Relaxed structures: Fm-3m KI(110) on Pm-3m BaSnO3(110)

2 cells of KI(110) on 3 of BaSnO3(110), with [001] along [1-11]; the film is strained by +1.8% and +1.8% in the plane and −1.3% along its normal. The learned potential PET-MAD placed the film on the substrate, for up to three pairs of terminations. DFT then relaxed up to 6 Å on each side of the interface, with the rest of the substrate held and the rest of the film rigid, and the same atoms of each slab alone.

The interface (21 Ba, 16 I, 16 K, 63 O and 21 Sn atoms), relaxed in r2SCAN+rVV10:
137
Lattice="4.1233 5.8312 0 -8.2465 5.8312 0 0 0 51.84" pbc="T T F"
O -6.184 4.471 6.608
O -2.061 4.47 6.608
O 2.063 4.471 6.608
Ba -4.122 5.684 7.617
Ba 0.001 5.684 7.617
Ba -4.122 11.515 7.617
O 0.001 2.621 7.76
O -4.122 8.452 7.76
O 0.001 8.452 7.76
Sn -2.06 2.974 7.857
Sn 2.063 2.974 7.857
Sn -2.06 8.805 7.857
O -6.185 7.136 9.056
O -2.061 7.136 9.056
O 2.062 7.136 9.056
O -2.065 4.23 9.428
O 2.058 4.23 9.428
O -2.065 10.061 9.428
O -0.001 0.017 10.687
Ba -0.002 2.889 10.738
Sn -6.185 5.826 10.691
O -4.124 5.848 10.687
Sn -2.062 5.826 10.691
O -0.001 5.848 10.687
Sn 2.061 5.826 10.691
Ba -4.126 8.72 10.738
Ba -0.003 8.72 10.738
O -2.062 1.458 12.16
O -6.185 4.373 12.16
O -2.062 4.373 12.16
O 2.062 4.373 12.16
O -6.185 7.289 12.16
O -2.062 7.289 12.16
Ba 0 0 13.618
O -4.123 2.916 13.618
Sn -2.062 2.916 13.618
O 0 2.916 13.618
Sn 2.062 2.916 13.618
Ba -4.123 5.831 13.618
Ba 0 5.831 13.618
O -4.123 8.747 13.618
Sn -2.062 8.747 13.618
O -2.062 1.458 15.076
O -6.185 4.373 15.076
O -2.062 4.373 15.076
O 2.062 4.373 15.076
O -6.185 7.289 15.076
O -2.062 7.289 15.076
O 0 0 16.534
Ba -4.123 2.916 16.534
Ba 0 2.916 16.534
Sn -6.185 5.831 16.534
O -4.123 5.831 16.534
Sn -2.062 5.831 16.534
O 0 5.831 16.534
Sn 2.062 5.831 16.534
Ba -4.123 8.747 16.534
O -2.062 1.458 17.991
O -6.185 4.373 17.991
O -2.062 4.373 17.991
O 2.062 4.373 17.991
O -6.185 7.289 17.991
O -2.062 7.289 17.991
Ba 0 0 19.449
O -4.123 2.916 19.449
Sn -2.062 2.916 19.449
O 0 2.916 19.449
Sn 2.062 2.916 19.449
Ba -4.123 5.831 19.449
Ba 0 5.831 19.449
O -4.123 8.747 19.449
Sn -2.062 8.747 19.449
O -2.062 1.458 20.907
O -6.185 4.373 20.907
O -2.062 4.373 20.907
O 2.062 4.373 20.907
O -6.185 7.289 20.907
O -2.062 7.289 20.907
Ba 0.022 2.905 22.343
O 0.003 0.029 22.382
Sn -6.175 5.833 22.37
O -4.117 5.841 22.356
Sn -2.064 5.835 22.368
O -0.009 5.844 22.376
Sn 2.056 5.822 22.364
Ba -4.129 8.728 22.37
Ba -0.013 8.731 22.352
O -2.098 4.328 23.74
O 2.071 4.27 23.667
O -2.039 10.116 23.699
O -6.134 7.188 23.959
O -2.078 7.195 23.955
O 2.038 7.167 23.955
O 0.014 2.735 25.121
Sn -2.049 2.939 25.199
O -4.132 8.624 25.231
Ba -4.088 11.596 25.239
Sn 2.06 3.006 25.289
Ba -4.163 5.765 25.33
O 0.01 8.528 25.302
Sn -2.068 8.78 25.264
Ba -0.023 5.724 25.373
O -6.162 4.424 26.532
O 2.055 4.6 26.46
O -1.982 4.159 26.691
I -6.336 7.303 27.942
I -2.187 7.006 27.989
K -4.061 3.626 28.242
K -4.21 10.092 28.298
K -0.208 4.054 28.844
I 1.965 6.901 29.818
K -4.153 7.084 30.869
I -2.039 10.051 30.866
I -2.11 5.586 33.023
I -6.233 8.502 33.023
K -0.048 8.502 33.023
K -4.172 11.417 33.023
K -0.048 4.128 35.47
K -4.172 7.044 35.47
I 2.013 7.044 35.47
I -2.11 9.959 35.47
I -2.11 5.586 37.917
I -6.233 8.502 37.917
K -0.048 8.502 37.917
K -4.172 11.417 37.917
K -0.048 4.128 40.363
K -4.172 7.044 40.363
I 2.013 7.044 40.363
I -2.11 9.959 40.363
I -2.105 5.592 42.812
I -6.228 8.508 42.812
K -0.043 8.511 42.854
K -4.166 11.426 42.854
K -0.046 4.128 45.115
K -4.169 7.044 45.115
I 2.011 7.05 45.224
I -2.112 9.966 45.224

The strained slab of Fm-3m KI(110) alone (16 I and 16 K atoms), relaxed in r2SCAN+rVV10:
32
Lattice="4.1233 5.8312 0 -8.2465 5.8312 0 0 0 30.24" pbc="T T F"
I -2.078 5.586 6.59
I -6.201 8.502 6.59
K -0.012 8.494 6.698
K -4.136 11.409 6.698
K -0.012 4.127 8.959
K -4.136 7.042 8.959
I 2.051 7.042 9.002
I -2.072 9.958 9.002
I -2.076 5.58 11.449
I -6.199 8.496 11.449
K -0.014 8.496 11.449
K -4.138 11.411 11.449
K -0.014 4.122 13.896
K -4.138 7.038 13.896
I 2.047 7.038 13.896
I -2.076 9.954 13.896
I -2.076 5.58 16.342
I -6.199 8.496 16.342
K -0.014 8.496 16.342
K -4.138 11.411 16.342
K -0.014 4.122 18.789
K -4.138 7.038 18.789
I 2.047 7.038 18.789
I -2.076 9.954 18.789
I -2.071 5.586 21.237
I -6.194 8.502 21.237
K -0.009 8.505 21.279
K -4.132 11.42 21.279
K -0.012 4.122 23.541
K -4.135 7.038 23.541
I 2.046 7.044 23.65
I -2.078 9.96 23.65
